Relaxed structures from a DFT study of BuSH adsorbed on Si0.5Ge0.5(100)-(2×1), with one H on each dimer atom

They can include metastable forms and reference structures, such as a clean host or a free molecule. Learned potentials proposed many of the starting structures, and made any amorphous part.

A slab (C4Ge28H34SSi28), relaxed in r2SCAN+rVV10 with the first 32 atoms held:
95
Lattice="11.0667 0 0 0 11.0667 0 0 0 32" pbc="T T F"
H 3.598 0.842 5.015
H 9.121 0.841 5.006
H 4.704 1.916 5.021
H 10.257 1.954 5.036
H 0.807 3.582 5.037
H 6.372 3.599 5.017
H 1.93 4.685 5.029
H 7.483 4.721 5.046
H 9.133 6.326 5.044
H 3.584 6.371 5
H 4.724 7.489 5.036
H 10.237 7.505 5.044
H 0.831 9.102 5.049
H 6.342 9.119 5.042
H 1.928 10.234 5.017
H 7.467 10.225 5.018
Ge 2.767 0 5.959
Ge 8.3 0 5.959
Si 0 2.767 5.959
Ge 5.533 2.767 5.959
Ge 2.767 5.533 5.959
Si 8.3 5.533 5.959
Si 0 8.3 5.959
Si 5.533 8.3 5.959
Si 1.383 1.383 7.343
Ge 6.917 1.383 7.343
Si 4.15 4.15 7.343
Ge 9.683 4.15 7.343
Si 1.383 6.917 7.343
Si 6.917 6.917 7.343
Ge 4.15 9.683 7.343
Ge 9.683 9.683 7.343
Si 2.727 2.807 8.675
Si 0.053 5.512 8.702
Ge 5.532 5.532 8.721
Ge 2.754 8.275 8.741
Si 8.259 8.305 8.688
Si 5.55 11.049 8.715
Ge 11.062 0.044 8.76
Ge 8.33 2.74 8.787
Ge 4.122 1.389 9.989
Ge 9.668 6.901 9.982
Si 1.371 4.128 10.136
Si 6.929 4.16 10.062
Si 1.394 9.697 10.051
Si 9.711 1.397 10.228
Ge 4.162 6.916 10.222
Ge 6.907 9.67 10.169
Si 8.281 5.544 11.345
Si 2.767 11.054 11.343
Ge 5.535 2.777 11.383
Ge 11.054 8.322 11.365
Si 0.035 2.764 11.571
Ge 2.733 5.489 11.624
Si 5.538 8.306 11.634
Ge 8.336 11.062 11.643
Si 1.456 1.284 12.804
Ge 9.628 4.235 12.836
Si 6.991 6.837 12.829
Si 4.082 9.778 12.824
Ge 1.288 6.984 12.936
Si 9.78 9.607 12.913
Ge 6.826 1.437 12.956
Ge 4.226 4.079 12.973
Si 4.985 0.446 14.12
Ge 3.248 2.164 14.14
Si 6.078 5.088 14.12
Si 10.514 6.043 14.124
Ge 8.794 7.779 14.114
Ge 2.27 8.884 14.117
Si 0.511 10.594 14.064
Ge 7.784 3.331 14.166
H 5.763 5.559 15.498
H 10.83 5.624 15.522
H 8.366 8.142 15.545
H 0.173 11.012 15.458
H 5.315 11.061 15.502
H 2.755 2.478 15.56
H 8.239 3.003 15.599
H 2.683 8.566 15.563
H 3.542 4.615 16.459
H 1.772 6.469 16.684
S 5.63 2.692 17.172
H 6.361 3.78 17.47
C 3.6 4.592 17.553
H 3.376 2.452 17.765
H 1.5 4.209 17.785
H 4.33 5.36 17.837
C 1.795 6.345 17.769
C 4.102 3.233 18.005
C 2.236 4.937 18.142
H 0.798 6.572 18.149
H 2.486 7.091 18.169
H 4.258 3.208 19.085
H 2.268 4.833 19.232

A slab (C4Ge28H34SSi28), relaxed in r2SCAN+rVV10 with the first 32 atoms held:
95
Lattice="11.0667 0 0 0 11.0667 0 0 0 32" pbc="T T F"
H 3.598 0.842 5.015
H 9.121 0.841 5.006
H 4.704 1.916 5.021
H 10.257 1.954 5.036
H 0.807 3.582 5.037
H 6.372 3.599 5.017
H 1.93 4.685 5.029
H 7.483 4.721 5.046
H 9.133 6.326 5.044
H 3.584 6.371 5
H 4.724 7.489 5.036
H 10.237 7.505 5.044
H 0.831 9.102 5.049
H 6.342 9.119 5.042
H 1.928 10.234 5.017
H 7.467 10.225 5.018
Ge 2.767 0 5.959
Ge 8.3 0 5.959
Si 0 2.767 5.959
Ge 5.533 2.767 5.959
Ge 2.767 5.533 5.959
Si 8.3 5.533 5.959
Si 0 8.3 5.959
Si 5.533 8.3 5.959
Si 1.383 1.383 7.343
Ge 6.917 1.383 7.343
Si 4.15 4.15 7.343
Ge 9.683 4.15 7.343
Si 1.383 6.917 7.343
Si 6.917 6.917 7.343
Ge 4.15 9.683 7.343
Ge 9.683 9.683 7.343
Si 2.725 2.809 8.674
Si 0.051 5.514 8.703
Ge 5.53 5.533 8.72
Ge 2.752 8.276 8.742
Si 8.261 8.303 8.689
Si 5.552 11.047 8.714
Ge 11.065 0.041 8.761
Ge 8.332 2.738 8.787
Ge 4.12 1.387 9.981
Ge 9.669 6.902 9.99
Si 1.368 4.13 10.136
Si 6.929 4.161 10.055
Si 1.393 9.695 10.059
Si 9.714 1.393 10.228
Ge 4.16 6.917 10.223
Ge 6.91 9.666 10.169
Si 8.276 5.542 11.345
Si 2.77 11.056 11.343
Ge 5.534 2.776 11.368
Ge 11.056 8.32 11.381
Si 0.035 2.761 11.571
Ge 2.727 5.493 11.625
Si 5.539 8.304 11.634
Ge 8.345 11.053 11.643
Si 1.456 1.281 12.805
Ge 9.63 4.238 12.831
Si 6.991 6.838 12.834
Si 4.082 9.775 12.821
Ge 6.829 1.436 12.934
Si 9.784 9.605 12.933
Ge 4.223 4.075 12.957
Ge 1.288 6.981 12.957
Si 4.992 0.451 14.102
Ge 3.251 2.165 14.136
Si 6.072 5.079 14.108
Si 10.512 6.033 14.139
Ge 8.794 7.771 14.128
Ge 2.275 8.889 14.125
Si 0.517 10.6 14.08
Ge 7.783 3.325 14.152
H 5.335 0.031 15.494
H 5.749 5.507 15.502
H 10.813 5.561 15.518
H 0.19 11.05 15.464
H 2.805 2.479 15.571
H 8.197 2.991 15.596
H 8.337 8.133 15.551
H 2.738 8.579 15.557
H 2.051 6.389 16.462
H 3.782 4.509 16.675
S 11.022 8.344 17.183
C 1.906 6.354 17.547
H 10.219 7.306 17.473
H 1.121 5.61 17.726
C 3.634 4.524 17.758
H 2.196 8.474 17.855
H 2.878 3.772 17.995
H 3.986 6.635 18.012
C 1.435 7.71 18.038
H 4.571 4.216 18.225
C 3.197 5.905 18.224
H 1.243 7.697 19.113
H 3.06 5.905 19.311

A slab (C4Ge28H34SSi28), relaxed in r2SCAN+rVV10 with the first 32 atoms held:
95
Lattice="11.0667 0 0 0 11.0667 0 0 0 32" pbc="T T F"
H 3.598 0.842 5.015
H 9.121 0.841 5.006
H 4.704 1.916 5.021
H 10.257 1.954 5.036
H 0.807 3.582 5.037
H 6.372 3.599 5.017
H 1.93 4.685 5.029
H 7.483 4.721 5.046
H 9.133 6.326 5.044
H 3.584 6.371 5
H 4.724 7.489 5.036
H 10.237 7.505 5.044
H 0.831 9.102 5.049
H 6.342 9.119 5.042
H 1.928 10.234 5.017
H 7.467 10.225 5.018
Ge 2.767 0 5.959
Ge 8.3 0 5.959
Si 0 2.767 5.959
Ge 5.533 2.767 5.959
Ge 2.767 5.533 5.959
Si 8.3 5.533 5.959
Si 0 8.3 5.959
Si 5.533 8.3 5.959
Si 1.383 1.383 7.343
Ge 6.917 1.383 7.343
Si 4.15 4.15 7.343
Ge 9.683 4.15 7.343
Si 1.383 6.917 7.343
Si 6.917 6.917 7.343
Ge 4.15 9.683 7.343
Ge 9.683 9.683 7.343
Si 2.725 2.808 8.676
Si 0.053 5.512 8.702
Ge 5.533 5.532 8.722
Ge 2.754 8.274 8.74
Si 8.259 8.304 8.688
Si 5.55 11.05 8.714
Ge 11.063 0.044 8.76
Ge 8.329 2.741 8.787
Ge 4.122 1.389 9.987
Ge 9.671 6.902 9.983
Si 1.371 4.131 10.137
Si 6.929 4.161 10.063
Si 1.394 9.695 10.051
Si 9.712 1.398 10.227
Ge 4.16 6.915 10.223
Ge 6.906 9.67 10.168
Si 8.286 5.544 11.345
Si 2.77 11.051 11.342
Ge 5.526 2.785 11.381
Ge 11.058 8.32 11.368
Si 0.035 2.765 11.572
Ge 2.729 5.493 11.63
Si 5.536 8.307 11.633
Ge 8.338 11.061 11.639
Si 1.455 1.28 12.797
Ge 9.636 4.242 12.843
Si 6.996 6.843 12.822
Si 4.079 9.774 12.829
Ge 6.827 1.441 12.94
Ge 1.291 6.989 12.946
Si 9.781 9.609 12.91
Ge 4.215 4.081 12.981
Si 4.988 0.452 14.107
Ge 3.24 2.159 14.136
Si 6.078 5.092 14.101
Si 10.519 6.051 14.136
Ge 8.795 7.783 14.114
Ge 2.268 8.887 14.128
Si 0.51 10.597 14.063
Ge 7.782 3.333 14.156
H 5.329 0.029 15.499
H 5.794 5.555 15.488
H 10.829 5.647 15.539
H 8.358 8.149 15.542
H 0.169 11.024 15.453
H 2.758 2.439 15.564
H 8.202 3.014 15.602
H 2.676 8.574 15.575
H 4.831 3.562 16.442
S 2.674 5.542 16.534
H 1.872 4.527 16.898
H 6.596 1.838 17.154
H 4.809 5.899 17.43
C 4.616 3.747 17.5
C 4.051 5.147 17.664
H 3.855 3.012 17.787
H 6.655 4.221 17.975
C 6.392 2.092 18.197
C 5.883 3.522 18.317
H 5.651 1.381 18.569
H 3.728 5.323 18.692
H 7.313 1.944 18.762
H 5.691 3.762 19.369

A slab (C4Ge28H34SSi28), relaxed in r2SCAN+rVV10 with the first 32 atoms held:
95
Lattice="11.0667 0 0 0 11.0667 0 0 0 32" pbc="T T F"
H 3.598 0.842 5.015
H 9.121 0.841 5.006
H 4.704 1.916 5.021
H 10.257 1.954 5.036
H 0.807 3.582 5.037
H 6.372 3.599 5.017
H 1.93 4.685 5.029
H 7.483 4.721 5.046
H 9.133 6.326 5.044
H 3.584 6.371 5
H 4.724 7.489 5.036
H 10.237 7.505 5.044
H 0.831 9.102 5.049
H 6.342 9.119 5.042
H 1.928 10.234 5.017
H 7.467 10.225 5.018
Ge 2.767 0 5.959
Ge 8.3 0 5.959
Si 0 2.767 5.959
Ge 5.533 2.767 5.959
Ge 2.767 5.533 5.959
Si 8.3 5.533 5.959
Si 0 8.3 5.959
Si 5.533 8.3 5.959
Si 1.383 1.383 7.343
Ge 6.917 1.383 7.343
Si 4.15 4.15 7.343
Ge 9.683 4.15 7.343
Si 1.383 6.917 7.343
Si 6.917 6.917 7.343
Ge 4.15 9.683 7.343
Ge 9.683 9.683 7.343
Si 2.726 2.807 8.675
Si 0.05 5.516 8.703
Ge 5.533 5.532 8.721
Ge 2.75 8.279 8.742
Si 8.259 8.305 8.69
Si 5.552 11.047 8.713
Ge 11.063 0.044 8.761
Ge 8.333 2.736 8.786
Ge 4.124 1.386 9.982
Ge 9.668 6.905 9.989
Si 1.367 4.13 10.133
Si 6.932 4.156 10.056
Si 1.39 9.699 10.06
Si 9.711 1.393 10.232
Ge 4.16 6.92 10.219
Ge 6.91 9.671 10.172
Si 8.281 5.537 11.343
Si 2.773 11.056 11.345
Ge 5.54 2.769 11.371
Ge 11.041 8.335 11.38
Si 0.034 2.765 11.572
Ge 2.726 5.494 11.616
Si 5.536 8.307 11.633
Ge 8.339 11.059 11.653
Si 1.463 1.29 12.801
Ge 9.629 4.235 12.842
Si 6.986 6.83 12.82
Si 4.083 9.778 12.83
Ge 4.224 4.076 12.944
Ge 1.283 6.988 12.932
Si 9.769 9.612 12.947
Ge 6.832 1.439 12.954
Si 4.987 0.457 14.114
Ge 3.251 2.178 14.138
Si 6.063 5.082 14.103
Si 10.518 6.043 14.13
Ge 8.782 7.76 14.113
Ge 2.268 8.883 14.12
Si 0.521 10.605 14.062
Ge 7.778 3.336 14.165
H 0.238 -0.001 15.451
H 5.305 0.035 15.51
H 5.721 5.508 15.493
H 10.848 5.636 15.529
H 8.304 8.067 15.536
H 2.812 2.515 15.573
H 8.196 3.028 15.61
H 2.676 8.56 15.568
H 10.363 9.142 16.493
S 8.174 0.035 16.555
H 7.386 10.08 16.929
H 1.08 7.46 17.225
H 10.309 0.416 17.444
C 10.126 9.332 17.545
C 9.554 10.731 17.689
H 9.361 8.597 17.822
H 1.079 9.831 18.075
C 0.842 7.696 18.265
C 0.31 9.117 18.39
H 0.1 6.969 18.605
H 9.231 10.921 18.715
H 1.749 7.552 18.854
H 0.09 9.343 19.439
